Relaxed surfaces of YAlMg (P63/mmc)

Miller indices refer to the conventional cell with roughly a = 4.8 Å, c = 14.2 Å. A slab's termination, or an adsorbate's site, needn't be the most stable one. Unless it was free, the lattice is the bulk crystal's, which may come from another functional.

A (0001) slab (4 Al, 4 Mg and 4 Y atoms), relaxed in PBEsol with the first 6 atoms held:
12
Lattice="4.8158 0 0 -2.4079 4.1706 0 0 0 27.3404" pbc="T T F"
Al 2.408 1.39 11.096
Mg 0 2.78 11.291
Y 0 0 12.877
Mg 2.408 1.39 14.463
Al 0 2.78 14.658
Y 0 0 16.284
Mg 0 2.78 7.691
Al 2.408 1.39 8.23
Y 0 0 9.427
Al 0 2.78 17.824
Mg 2.408 1.39 18.068
Y 0 0 19.649

A (0001) slab (4 Al, 4 Mg and 4 Y atoms), relaxed in PBEsol with the first 6 atoms held:
12
Lattice="4.8158 0 0 -2.4079 4.1706 0 0 0 27.3008" pbc="T T F"
Y 0 0 11.057
Mg 2.408 1.39 12.643
Al 0 2.78 12.838
Y 0 0 14.463
Al 0 2.78 16.089
Mg 2.408 1.39 16.284
Y 0 0 7.715
Al 2.408 1.39 9.21
Mg 0 2.78 9.503
Y 0 0 18
Al 2.408 1.39 19.274
Mg 0 2.78 19.736

A (10-14) slab (16 Al, 16 Mg and 16 Y atoms), relaxed in PBEsol:
48
Lattice="4.8158 0 0 0 21.5404 0 0 0 24.2761" pbc="T T F"
Mg 0 7.693 7.799
Mg 2.408 13.15 7.851
Al 2.408 2.324 7.971
Al 0 18.611 8.127
Y 0 4.264 8.186
Y 2.408 9.782 8.245
Y 2.408 20.47 8.167
Y 0 15.109 8.316
Mg 2.408 17.261 8.523
Mg 0 1.125 8.617
Al 0 11.936 8.718
Al 2.408 6.615 8.788
Mg 2.408 4.251 10.281
Al 0 20.437 10.324
Mg 0 9.749 10.416
Al 2.408 15.179 10.434
Y 2.408 1.055 10.798
Y 0 6.432 10.788
Y 2.408 11.869 10.822
Y 0 17.207 10.87
Al 2.408 8.562 11.138
Mg 0 13.959 11.229
Al 0 3.296 11.304
Mg 2.408 19.44 11.315
Mg 0 1.03 12.961
Mg 2.408 6.511 13.047
Al 2.408 17.174 12.972
Al 0 11.908 13.138
Y 2.408 3.263 13.406
Y 0 8.601 13.455
Y 2.408 14.039 13.488
Y 0 19.415 13.479
Al 0 5.292 13.842
Mg 2.408 10.721 13.86
Al 2.408 0.033 13.952
Mg 0 16.219 13.995
Al 0 13.855 15.488
Al 2.408 8.534 15.558
Mg 2.408 19.345 15.66
Mg 0 3.209 15.753
Y 2.408 5.361 15.96
Y 0 10.688 16.031
Y 0 0 16.109
Al 2.408 1.859 16.149
Y 2.408 16.206 16.09
Al 0 18.146 16.305
Mg 0 7.32 16.425
Mg 2.408 12.777 16.477

A (11-28) slab (32 Al, 32 Mg and 32 Y atoms), relaxed in PBEsol:
96
Lattice="8.3413 0 0 0 23.5957 0 0 0 25.2254" pbc="T T F"
Y 8.302 2.071 7.818
Y 0.039 13.869 7.818
Mg 6.833 5.185 7.925
Y 0.205 7.849 7.866
Mg 1.417 10.972 7.858
Mg 1.508 16.982 7.925
Y 8.136 19.647 7.866
Mg 6.924 22.77 7.858
Al 1.275 5.065 7.991
Al 7.066 16.863 7.991
Al 6.994 11.157 8.09
Al 1.347 22.955 8.09
Mg 5.546 8.817 8.872
Mg 2.796 20.615 8.872
Y 4.136 0.007 9.126
Mg 2.78 2.997 9.12
Y 4.206 11.805 9.126
Mg 5.561 14.795 9.12
Al 5.568 3.005 9.244
Y 3.998 5.902 9.15
Al 2.773 14.803 9.244
Y 4.344 17.7 9.15
Al 2.757 8.992 9.397
Al 5.585 20.789 9.397
Al 1.37 0.974 10.469
Mg 1.338 6.826 10.538
Y 8.316 9.796 10.549
Al 6.971 12.772 10.469
Mg 7.003 18.624 10.538
Y 0.025 21.593 10.549
Mg 6.943 1.011 10.583
Y 0.007 3.898 10.568
Al 6.906 6.991 10.553
Mg 1.398 12.809 10.583
Y 8.334 15.696 10.568
Al 1.435 18.789 10.553
Mg 5.555 4.866 11.785
Al 2.779 10.738 11.795
Mg 2.787 16.663 11.785
Al 5.562 22.535 11.795
Y 4.137 1.978 11.875
Y 4.163 7.861 11.886
Y 4.205 13.776 11.875
Y 4.178 19.659 11.886
Al 2.768 4.98 12.021
Mg 5.563 10.876 11.959
Al 5.573 16.777 12.021
Mg 2.778 22.674 11.959
Al 6.938 8.796 13.205
Al 1.403 20.594 13.205
Y 0.034 0 13.35
Mg 1.393 2.899 13.266
Y 8.334 5.915 13.339
Y 8.307 11.798 13.35
Mg 6.949 14.697 13.266
Y 0.008 17.712 13.339
Al 6.95 3.038 13.43
Mg 1.384 8.91 13.44
Al 1.392 14.836 13.43
Mg 6.957 20.708 13.44
Mg 5.569 0.967 14.642
Mg 2.772 12.764 14.642
Y 4.146 3.98 14.676
Al 2.736 6.784 14.673
Mg 5.509 6.95 14.687
Y 4.178 9.878 14.657
Y 4.196 15.778 14.676
Al 5.606 18.582 14.673
Mg 2.833 18.747 14.687
Y 4.163 21.676 14.657
Al 2.801 1.004 14.756
Al 5.541 12.802 14.756
Al 6.927 4.784 15.828
Al 1.414 16.582 15.828
Al 1.397 10.77 15.982
Al 6.944 22.568 15.982
Y 0.035 1.971 16.099
Y 8.168 7.874 16.075
Mg 6.951 10.779 16.105
Y 8.306 13.769 16.099
Y 0.173 19.672 16.075
Mg 1.39 22.577 16.105
Mg 1.375 4.959 16.353
Mg 6.966 16.757 16.353
Al 2.824 2.619 17.136
Al 5.518 14.416 17.136
Al 5.446 8.71 17.234
Al 2.895 20.508 17.234
Mg 2.662 8.591 17.301
Mg 5.679 20.389 17.301
Mg 5.588 2.804 17.368
Y 4.375 5.926 17.359
Y 4.131 11.705 17.407
Mg 2.754 14.602 17.368
Y 3.966 17.724 17.359
Y 4.21 23.502 17.407

A (10-13) slab (32 Al, 32 Mg and 32 Y atoms), relaxed in PBEsol:
96
Lattice="9.6317 0 0 2.4079 18.4994 0 0 0 27.6855" pbc="T T F"
Mg 2.716 8.344 8.001
Mg 6.924 8.338 7.998
Y 9.636 10.026 7.99
Mg 9.632 2.661 8.356
Mg 4.817 2.773 8.383
Y 2.358 4.869 8.496
Y 7.275 4.87 8.497
Al 4.817 6.67 8.652
Al 9.634 7.106 8.706
Y 2.404 17.842 9.237
Y 7.227 17.866 9.214
Al 4.816 15.895 9.301
Al 9.63 15.907 9.329
Al 2.416 1.771 9.506
Al 7.216 1.774 9.506
Al 2.329 10.607 9.974
Al 7.303 10.592 9.967
Y 4.826 12.517 9.966
Y 9.622 12.604 10.082
Mg 2.422 14.803 10.112
Mg 7.21 14.839 10.149
Mg 9.632 5.072 10.646
Mg 4.814 9.266 10.557
Mg 4.817 5.069 10.79
Y 2.369 7.162 10.901
Y 7.264 7.164 10.901
Mg 9.634 9.369 10.95
Mg 4.824 18.106 11.313
Mg 9.623 18.128 11.324
Y 4.813 1.856 11.497
Y 9.634 1.853 11.493
Al 2.391 4.003 11.547
Al 7.242 4.004 11.549
Al 2.418 12.81 12.107
Al 7.213 12.812 12.111
Y 4.803 15.001 12.309
Y 9.645 15.03 12.328
Al 2.408 17.374 12.494
Al 7.223 17.392 12.517
Al 4.815 7.599 12.985
Al 9.632 7.61 13.093
Y 2.455 9.722 13.081
Y 7.176 9.721 13.074
Mg 4.813 11.98 13.262
Mg 9.635 11.961 13.279
Mg 2.39 2.212 13.667
Mg 7.242 2.209 13.665
Y 9.631 4.412 13.811
Y 4.816 4.379 13.874
Mg 2.426 6.579 14.018
Mg 7.206 6.582 14.02
Mg 2.411 15.31 14.423
Mg 7.22 15.329 14.407
Al 4.815 1.181 14.592
Y 4.769 17.568 14.605
Y 9.679 17.569 14.611
Al 9.632 1.191 14.7
Al 4.816 9.917 15.192
Al 9.632 9.899 15.169
Y 2.421 12.289 15.377
Y 7.21 12.261 15.357
Al 4.805 14.48 15.578
Al 9.642 14.478 15.575
Al 2.425 4.788 16.138
Al 7.206 4.787 16.137
Y 4.813 6.938 16.193
Y 9.634 6.935 16.188
Mg 2.4 9.184 16.373
Mg 7.232 9.162 16.362
Mg 7.221 17.922 16.736
Y 2.447 1.628 16.785
Y 7.183 1.627 16.785
Mg 9.631 3.722 16.896
Mg 4.816 3.719 17.04
Mg 2.41 18.024 17.128
Mg 9.646 12.452 17.536
Mg 4.802 12.487 17.573
Y 7.234 14.686 17.603
Y 2.398 14.773 17.719
Al 4.895 16.684 17.712
Al 9.553 16.699 17.719
Al 2.4 7.019 18.18
Al 7.231 7.017 18.18
Y 4.82 9.449 18.449
Al 2.408 11.395 18.384
Al 7.225 11.383 18.357
Y 9.629 9.425 18.472
Al 4.814 1.685 18.98
Al 9.631 2.121 19.034
Y 2.457 3.921 19.189
Y 7.173 3.921 19.189
Mg 9.631 6.018 19.303
Mg 4.815 6.13 19.329
Mg 2.1 0.447 19.685
Mg 7.524 0.453 19.687
Y 7.22 17.264 19.696
